Relaxed structures: amorphous Ge84Pb16 oxide

A learned potential made each cell by melting and quenching, and DFT then relaxed it at 0 K.

A cell of the glass, with its volume free (Ge30O66Pb6), relaxed in r2SCAN+rVV10:
102
Lattice="11.5526 0 0 0 11.5526 0 0 0 11.5526" pbc="T T T"
O 2.121 5.89 0.189
O 0.102 8.339 0.21
Ge 1.579 9.266 0.232
O 3.844 0.402 0.592
O 9.314 6.46 1.248
O 10.798 11.493 1.153
Ge 0.083 1.504 1.358
Pb 2.647 4.01 1.427
Ge 4.888 6.939 1.607
O 0.216 4.725 1.74
O 6.626 7.273 1.721
O 9.443 9.231 1.733
O 1.949 9.956 1.808
Ge 2.8 11.467 1.893
O 1.646 1.244 2.135
O 4.144 8.411 2.103
O 4.361 5.428 2.335
Ge 9.597 7.622 2.485
Ge 10.079 10.626 2.524
O 10.646 2.264 2.601
Pb 5.953 9.445 2.795
O 8.771 0.109 3.071
O 11.193 7.189 3.132
O 3.937 11.435 3.227
Ge 11.406 5.434 3.267
O 4.518 2.759 3.514
Ge 9.298 1.709 3.579
O 8.087 2.968 3.642
O 11.32 10.152 3.626
O 8.625 7.933 3.903
O 1.351 5.049 4.103
Ge 4.527 1.216 4.235
O 10.068 4.913 4.293
Pb 4.725 4.792 4.475
O 7.23 5.425 4.486
O 5.777 7.856 4.455
O 6.135 0.601 4.691
Ge 8.531 4.269 4.749
Ge 7.307 7.191 4.785
O 2.156 9.996 5.008
Ge 0.429 9.783 5.184
O 9.691 1.574 5.253
O 3.535 0.93 5.707
Ge 1.603 4.821 5.81
O 2.661 3.444 5.875
O 0.079 8.259 6.025
O 7.735 10.085 5.979
Ge 6.349 11.18 6.136
O 2.505 6.263 6.221
O 0.6 1.902 6.31
O 4.9 10.207 6.32
O 11.042 10.779 6.288
O 8.434 3.758 6.42
Ge 10.724 0.925 6.481
O 7.898 7.274 6.46
Ge 3.161 10.266 6.455
O 0.069 4.739 6.637
Ge 2.328 1.825 6.665
Ge 8.012 8.834 7.218
O 2.07 11.396 7.326
O 6.71 0.734 7.433
O 2.943 8.772 7.413
O 4.973 6.477 7.486
Ge 3.317 7.091 7.526
O 5.017 3.413 7.705
Ge 11.255 8.435 7.737
O 9.734 1.001 7.908
Ge 8.288 4.14 8.115
O 9.559 8.87 8.07
O 2.657 2.329 8.327
Ge 11.35 5.148 8.3
Ge 5.382 4.999 8.374
O 6.764 9.211 8.399
Ge 8.075 1.068 8.468
O 7.094 5.326 8.55
O 0.033 6.887 8.533
O 9.696 4.912 8.778
O 0.508 9.61 8.765
O 7.917 2.705 9.05
O 2.761 6.444 9.052
Ge 1.597 11.041 9.14
O 0.614 1.003 9.189
Ge 4.116 2.86 9.306
O 0.714 4.103 9.361
O 3.364 10.972 9.365
O 8.064 11.432 9.766
O 5.147 1.524 9.873
Ge 1.212 2.485 9.947
O 4.601 4.516 9.905
Ge 7.092 9.941 9.975
Ge 4.445 0.063 10.554
O 2.804 2.734 10.686
Ge 3.171 6.815 10.719
Pb 10.274 9.984 10.698
O 5.663 10.383 10.848
O 2.862 8.543 10.869
O 8.062 8.842 10.887
O 1.219 10.782 10.92
Pb 7.542 6.636 11.336
O 4.814 6.723 11.353
O 0.194 2.462 11.474
Pb 11.326 5.97 11.459

A cell of the glass, with its volume free (Ge30O65Pb5), relaxed in r2SCAN+rVV10:
100
Lattice="11.381 0 0 0 11.381 0 0 0 11.381" pbc="T T T"
Ge 8.751 2.028 0.002
O 10.32 1.248 0.283
O 1.777 2.821 0.279
Ge 1.968 1.089 0.61
O 5.139 7.42 0.552
O 3.589 0.381 0.662
Ge 5.119 3.51 0.654
O 10.807 7.374 1
Ge 3.526 7.781 0.976
Ge 10.306 5.71 1.103
O 2.364 6.418 1.109
O 6.173 4.732 1.336
O 8.573 2.97 1.468
Ge 10.352 8.999 1.582
O 8.74 9.389 1.857
O 4.66 2.501 1.997
O 0.146 4.842 2.047
O 8.799 5.719 1.983
O 1.191 0.746 2.097
Ge 4.626 0.717 2.09
Ge 7.697 4.371 2.094
O 6.112 11.297 2.113
O 3.344 8.745 2.434
Pb 6.594 9.148 2.36
Ge 1.647 5.613 2.526
O 0.262 9.317 2.718
O 2.539 4.325 3.328
Pb 11.299 1.927 3.397
O 3.878 0.353 3.65
O 1.307 6.859 3.706
O 7.369 4.149 3.786
Ge 2.644 8.007 3.877
O 10.235 11.166 3.992
O 3.954 6.785 4.166
Ge 0.347 10.022 4.34
O 8.288 1.576 4.502
O 7.581 10.296 4.645
O 1.063 0.253 4.84
O 1.992 9.321 4.778
Ge 2.777 0.682 4.918
Ge 3.086 3.94 4.961
Ge 8.877 0.024 5.066
Ge 8.082 3.203 5.06
O 4.82 3.7 5.103
O 6.163 8.157 5.061
O 2.315 2.378 5.168
O 9.704 3.732 5.441
Ge 4.901 7.064 5.607
O 10.847 9.185 5.647
O 9.948 6.493 5.93
Ge 6.971 9.368 6.014
O 2.945 5.009 6.364
O 3.719 8.093 6.398
O 3.365 11.269 6.374
O 7.182 3.415 6.523
Ge 5.582 4.126 6.646
Ge 10.216 4.892 6.645
O 5.755 5.902 6.557
Ge 10.812 7.803 6.707
O 0.473 4.356 6.83
O 9.175 11.379 6.801
O 8.263 8.825 7.012
O 5.927 10.34 7.006
O 4.811 1.907 7.313
O 0.841 6.957 7.406
Ge 4.786 0.158 7.476
Ge 1.734 5.337 7.667
Ge 3.147 8.037 8.032
Ge 9.211 10.054 8.047
Pb 1.531 0.048 8.077
O 9.388 5.078 8.169
O 10.386 8.647 8.24
O 5.366 4.077 8.412
O 1.888 9.182 8.475
O 2.918 6.403 8.631
O 6.158 0.819 8.942
O 3.792 11.043 8.944
O 4.614 8.469 8.964
O 10.445 11.164 9.003
Ge 5.183 2.419 9.087
O 1.546 4.357 9.199
O 8.035 10.036 9.374
O 3.46 2.263 9.559
Ge 9.026 4.696 9.826
O 8.818 2.93 9.895
Pb 5.681 6.257 9.964
Pb 0.559 7.855 9.956
Ge 4.198 9.748 10.117
Ge 6.934 11.136 10.126
Ge 2.614 3.601 10.327
O 7.775 5.631 10.497
O 1.244 0.273 10.558
O 5.952 2.699 10.722
Ge 10.881 11.294 10.684
O 10.448 5.062 10.863
O 5.705 10.148 10.912
O 2.933 8.969 11.104
O 3.911 4.511 11.178
O 7.755 0.614 11.375
O 10.874 9.683 11.363

A cell of the glass, with its volume free (Ge29O64Pb6), relaxed in r2SCAN+rVV10:
99
Lattice="11.6738 0 0 0 11.6738 0 0 0 11.6738" pbc="T T T"
O 4.856 6.138 0.145
O 10.21 3.785 0.216
Ge 3.413 7.062 0.207
Ge 5.758 3.53 0.27
Ge 8.334 10.011 0.26
O 6.163 1.82 0.42
Ge 11.441 2.563 0.39
O 4.066 3.468 0.631
O 9.263 8.632 0.726
Ge 5.085 9.622 0.686
Ge 7.765 1.248 0.844
O 1.295 3.308 0.784
O 6.693 8.935 0.773
O 1.931 6.517 0.941
Ge 0.483 7.545 0.898
O 3.691 8.612 1.01
O 10.837 6.378 1.082
O 7.825 11.278 1.4
O 6.61 4.402 1.53
O 10.963 1.41 1.61
O 4.705 10.97 1.726
O 1.709 11.29 1.832
Pb 8.253 7.202 2.017
O 8.333 2.139 2.249
O 0.568 8.469 2.358
Ge 0.273 0.357 2.599
Ge 3.263 11.11 2.703
Ge 7.482 3.55 2.771
O 10.812 10.813 3.122
O 3.546 1.022 3.405
Ge 11.204 9.137 3.581
O 8.478 4.73 3.676
O 9.64 8.381 3.828
O 0.733 1.413 3.917
O 3.159 9.875 3.964
O 6.462 3.245 4.2
Ge 2.338 1.425 4.61
O 0.485 9.088 5.024
Ge 7.401 4.442 5.121
Pb 8.471 11.03 5.103
O 2.626 3.014 5.231
O 6.811 5.975 5.635
Ge 3.064 10.239 5.707
O 2.344 0.166 5.834
Pb 9.222 7.286 5.803
O 7.45 9.072 5.829
O 4.841 4.492 6.179
O 4.774 10.255 6.214
O 8.274 3.541 6.323
O 4.697 1.578 6.361
O 10.984 11.021 6.391
Ge 3.85 3.111 6.485
O 4.992 7.496 6.594
O 7.428 0.45 6.672
Ge 5.907 8.985 6.662
O 10.625 2.149 6.767
Ge 0.267 9.454 6.807
O 2.121 9.386 6.927
Ge 5.55 5.872 7.03
O 10.611 5.005 7.241
O 10.731 8.197 7.183
Ge 9.682 3.489 7.341
Ge 6.046 1.129 7.396
Ge 11.099 0.636 7.561
O 2.884 3.341 7.932
O 1.477 6.149 8.13
O 1.069 0.918 8.151
O 6.142 2.698 8.213
O 6.973 5.472 8.164
O 6.28 9.074 8.399
Ge 0.069 5.208 8.589
O 4.5 5.784 8.561
O 0.247 9.918 8.645
O 9.809 0.371 8.721
O 5.468 0.164 8.755
Ge 1.677 2.412 8.798
O 8.901 3.5 8.946
Ge 7.173 3.87 8.909
O 0.329 3.532 9.05
Ge 2.915 6.061 9.158
Ge 6.103 10.418 9.508
Pb 10.28 8.7 9.624
O 10.899 5.977 9.934
O 3.03 7.545 10.143
Pb 1.969 9.897 10.052
O 2.541 2.058 10.287
O 7.643 10.482 10.324
Ge 9.957 0.579 10.442
O 2.43 4.904 10.395
Pb 6.499 6.783 10.385
O 6.412 4.243 10.469
O 11.465 1.481 10.665
O 4.833 10.043 10.662
O 8.655 1.58 11.054
O 0.449 8.497 11.103
O 9.979 10.73 11.27
Ge 2.637 3.457 11.351
Ge 10.076 5.467 11.442
O 8.437 5.984 11.496

A cell of the glass, with its volume free (Ge30O66Pb6), relaxed in r2SCAN+rVV10:
102
Lattice="11.5496 0 0 0 11.5496 0 0 0 11.5496" pbc="T T T"
Ge 0.789 0.905 0.062
O 0.275 10.774 0.103
Ge 7.611 1.74 0.212
O 7.149 0.053 0.394
O 4.322 4.072 0.499
O 9.319 1.849 0.564
Ge 5.262 5.704 0.601
Pb 3.328 8.466 0.67
O 11.227 3.919 1.118
O 3.993 1.311 1.29
O 8.638 4.909 1.34
O 6.798 2.581 1.496
O 5.282 7.421 1.509
O 0.844 1.432 1.71
Ge 3.837 2.988 1.811
O 10.865 6.735 1.848
O 2.061 6.878 1.857
O 2.266 3.619 2.178
O 6.106 5.289 2.165
Ge 0.582 3.101 2.433
Ge 9.458 5.937 2.498
Ge 6.47 3.701 2.793
O 8.298 7.224 2.804
Ge 0.725 6.657 2.945
O 4.837 3.081 3.222
Ge 5.257 7.504 3.268
O 3.953 8.721 3.272
O 0.56 4.955 3.498
O 9.02 9.885 3.672
O 11.224 2.699 3.871
O 9.523 5.002 3.972
Ge 8.153 8.422 4.036
O 11.387 11.453 3.97
O 6.414 8.586 4.053
O 2.347 10.497 4.186
O 0.206 7.785 4.252
O 7.183 3.661 4.363
O 4.882 6.202 4.405
Ge 1.359 0.249 4.745
O 2.329 1.721 4.689
Ge 3.766 9.664 4.738
Ge 9.892 10.948 4.732
Ge 11.044 4.215 4.919
O 8.922 0.804 5.092
O 2.039 6.306 5.174
O 4.934 10.845 5.316
O 3.616 4.07 5.613
Ge 3.642 5.855 5.613
Pb 5.55 2.45 5.686
O 8.525 7.783 5.65
Ge 0.525 6.98 5.82
Pb 8.164 5.135 5.869
Ge 2.258 2.954 6
O 9.67 3.43 6.017
O 10.85 5.759 5.992
O 3.603 8.439 5.979
O 0.748 3.706 6.144
O 10.318 10.132 6.272
O 1.167 0.066 6.515
Ge 9.172 1.829 6.512
O 7.399 10.128 6.604
Ge 5.783 10.754 6.898
Ge 7.609 8.421 7.037
O 7.634 1.929 7.277
O 3.989 6.217 7.295
O 6.128 7.537 7.276
O 0.731 7.943 7.272
Ge 11.202 11.2 7.346
O 5.302 0.793 7.437
O 2.835 2.377 7.545
O 10.347 1.137 7.627
Ge 4.379 8.038 7.565
O 5.74 3.312 7.98
O 4.911 9.74 8.018
Pb 2.998 0.224 8.278
O 8.681 8.074 8.364
Ge 6.424 1.782 8.73
Ge 1.536 7.45 8.8
O 3.122 8.234 8.838
O 0.32 10.659 8.845
Pb 3.932 4.045 8.947
O 6.931 11.546 9.125
O 1.504 5.804 9.225
O 4.675 1.71 9.84
Ge 8.506 8.399 10.078
O 7.279 2.452 10.198
O 0.729 8.281 10.207
Ge 11.38 9.773 10.294
O 9.445 4.269 10.41
O 9.649 9.672 10.427
O 6.925 9.02 10.528
O 11.534 2.098 10.567
Ge 6.475 10.716 10.581
O 2.329 0.736 10.717
O 6.584 5.485 10.931
O 8.974 6.981 10.952
O 4.728 10.722 11.001
Ge 4.038 0.799 11.187
Ge 8.31 5.38 11.225
O 3.919 6.458 11.209
Ge 10.317 3.094 11.403
Pb 1.874 5.317 11.474

A cell of the glass, with its volume free (Ge30O65Pb5), relaxed in r2SCAN+rVV10:
100
Lattice="11.6623 0 0 0 11.6623 0 0 0 11.6623" pbc="T T T"
O 5.753 8.638 0.03
O 9.88 11.623 0.038
O 7.701 1.867 0.317
Ge 1.515 5.708 0.344
Pb 4.88 6.694 0.594
O 2.429 1.796 0.917
O 9.814 6.215 0.867
Ge 3.711 9.767 0.991
Ge 1.506 0.31 1.082
O 2.692 4.665 1.117
Ge 8.932 0.992 1.176
O 10.848 9.12 1.266
O 3.479 8.106 1.37
O 0.836 6.847 1.459
O 2.242 10.541 1.741
Ge 10.839 7.342 1.774
O 4.93 10.655 1.926
Ge 2.417 3.181 2.095
O 0.579 3.468 2.074
O 0.204 0.585 2.233
O 8.156 11.477 2.226
O 9.702 2.149 2.251
O 4.323 2.978 2.269
Ge 11.355 2.197 2.853
O 10.434 7.691 3.397
Pb 10.895 9.934 3.586
Ge 4.758 10.746 3.656
Ge 7.529 0.243 3.818
O 2.374 2.591 3.788
Ge 4.142 2.259 3.867
O 6.697 1.787 3.986
O 4.044 0.54 4.277
O 3.844 9.376 4.28
O 6.407 10.637 4.254
O 11.288 2.158 4.596
O 1.026 8.39 4.748
O 8.989 0.03 4.814
O 6.977 4.782 5.124
O 4.878 3.146 5.167
Ge 6.73 3.03 5.388
Ge 2.532 9.123 5.376
O 8.512 2.729 5.655
O 10.153 8.947 5.766
O 1.803 10.654 5.842
O 1.552 3.852 6.028
O 11.402 6.1 6.022
Ge 11.54 7.822 5.985
Ge 9.112 1.191 6.158
Ge 0.317 2.493 6.205
O 8.446 6.987 6.238
O 5.648 6.964 6.282
Ge 7.058 5.928 6.41
O 3.008 7.897 6.515
O 7.273 9.621 6.645
Ge 8.677 8.626 6.746
O 10.672 1.387 6.889
Ge 0.674 5.012 7.041
O 1.499 1.389 7.078
O 6.321 2.707 7.125
Ge 4.534 7.732 7.371
Ge 1.288 11.322 7.365
O 8.175 0.449 7.453
Pb 3.848 2.413 7.539
O 11.276 3.687 7.568
O 0.403 8.312 7.618
O 4.892 9.335 7.929
O 5.706 0.304 7.976
O 7.286 5.155 7.97
Ge 6.329 10.34 7.976
O 11.336 10.942 7.982
O 1.543 5.893 8.243
Ge 7.027 1.579 8.286
O 9.336 8.813 8.366
Ge 10.998 9.319 8.58
O 2.347 10.679 8.585
O 4.295 6.676 8.734
O 8.609 2.385 9.068
Ge 2.966 5.661 9.238
Pb 10.834 2.038 9.277
O 3.477 4.018 9.314
Ge 7.801 5.827 9.489
O 7.064 7.401 9.57
O 7.098 10.23 9.554
O 3.396 1.337 9.723
O 9.555 5.923 9.714
O 6.331 2.242 9.823
Ge 2.711 11.463 10.113
O 11.186 9.347 10.303
Ge 7.883 2.99 10.613
Ge 7.071 8.843 10.618
O 7.235 4.675 10.721
O 2.645 6.412 10.819
O 0.289 4.968 10.979
O 3.766 10.399 11.004
O 1.173 11.66 11.028
Pb 4.434 2.761 11.139
O 9.649 3.493 11.147
Ge 10.211 5.156 11.173
O 8.558 8.969 11.54
Ge 10.046 9.854 11.544

A cell of the glass, with its volume free (Ge29O64Pb6), relaxed in r2SCAN+rVV10:
99
Lattice="11.5146 0 0 0 11.5146 0 0 0 11.5146" pbc="T T T"
Ge 6.029 2.285 0.018
O 9.765 3.398 0.043
O 10.205 0.594 0.126
O 3.159 1.91 0.43
O 0.975 3.831 0.639
Ge 9.674 9.093 0.72
O 7.619 1.962 0.774
O 3.395 10.502 0.823
O 0.981 11.403 0.894
O 9.289 7.459 1.215
O 5.57 3.535 1.281
O 1.1 6.606 1.377
O 3.383 4.714 1.522
Ge 10.909 0.155 1.751
Ge 1.667 4.974 1.777
O 10.166 10.076 2.057
Ge 2.204 10.794 2.133
O 7.32 6.006 2.465
O 9.796 1.247 2.714
Pb 8.102 3.401 2.706
O 1.869 9.149 2.698
Ge 4.551 3.748 2.783
Ge 8.884 6.806 2.756
O 0.632 0.069 3.193
O 9.981 5.524 3.193
O 3.345 0.06 3.263
O 3.17 2.848 3.391
O 1.078 4.702 3.381
O 4.723 5.332 3.596
O 5.961 2.88 3.733
O 5.82 8.031 3.718
Ge 6.146 6.308 3.764
O 8.766 7.909 4.056
Ge 11.439 5.717 4.217
O 8.305 10.715 4.22
Ge 9.181 0.712 4.292
O 0.185 7.447 4.312
Ge 1.574 8.555 4.317
Ge 3.23 1.392 4.383
O 8.13 2.054 4.699
O 2.997 7.725 4.885
Ge 0.614 11.512 4.961
O 7.016 5.616 5.143
Ge 8.485 9.232 5.124
O 10.526 0.553 5.425
O 1.814 1.177 5.434
Ge 6.285 2.111 5.394
Ge 5.463 8.645 5.35
O 1.092 9.886 5.397
O 4.484 1.589 5.584
O 10.917 4.871 5.691
O 4.513 9.999 5.688
O 1.895 5.566 5.796
O 5.077 7.079 6.142
O 7.078 8.919 6.095
Ge 3.326 6.552 6.24
O 9.853 9.323 6.213
O 6.707 0.737 6.435
Ge 5.98 5.194 6.522
O 6.298 3.423 6.622
Ge 0.738 4.778 6.834
O 4.202 4.966 6.801
O 1.27 3.201 7.405
Pb 4.985 11.207 7.487
Ge 10.087 8.51 7.74
Pb 8.66 0.479 7.818
O 9.269 6.952 7.791
O 2.929 7.405 7.755
O 0.294 8.534 8.048
O 6.536 5.759 8.076
O 11.235 0.798 8.202
Pb 4.108 2.996 8.185
O 0.561 5.764 8.262
Ge 0.183 2.397 8.572
Ge 1.407 7.259 8.551
O 10.491 3.671 8.804
Ge 7.924 6.454 8.828
O 6.91 10.604 8.888
O 9.46 9.578 8.981
O 8.337 1.681 9.649
O 3.075 0.121 9.69
O 7.286 7.797 9.752
Ge 7.836 9.468 9.758
O 8.371 5.186 9.937
Pb 0.821 10.991 9.915
O 1.034 2.073 10.089
O 3.004 4.147 10.057
O 5.648 3.282 10.159
Ge 9.961 4.539 10.25
O 1.754 7.392 10.261
O 10.855 5.954 10.693
Ge 2.119 3.032 11.09
Pb 4.768 5.234 11.077
Ge 9.031 1.806 11.191
Ge 3.729 0.33 11.275
O 11.139 8.703 11.307
O 5.462 0.645 11.387
Ge 0.415 7.126 11.378
O 8.301 9.811 11.426
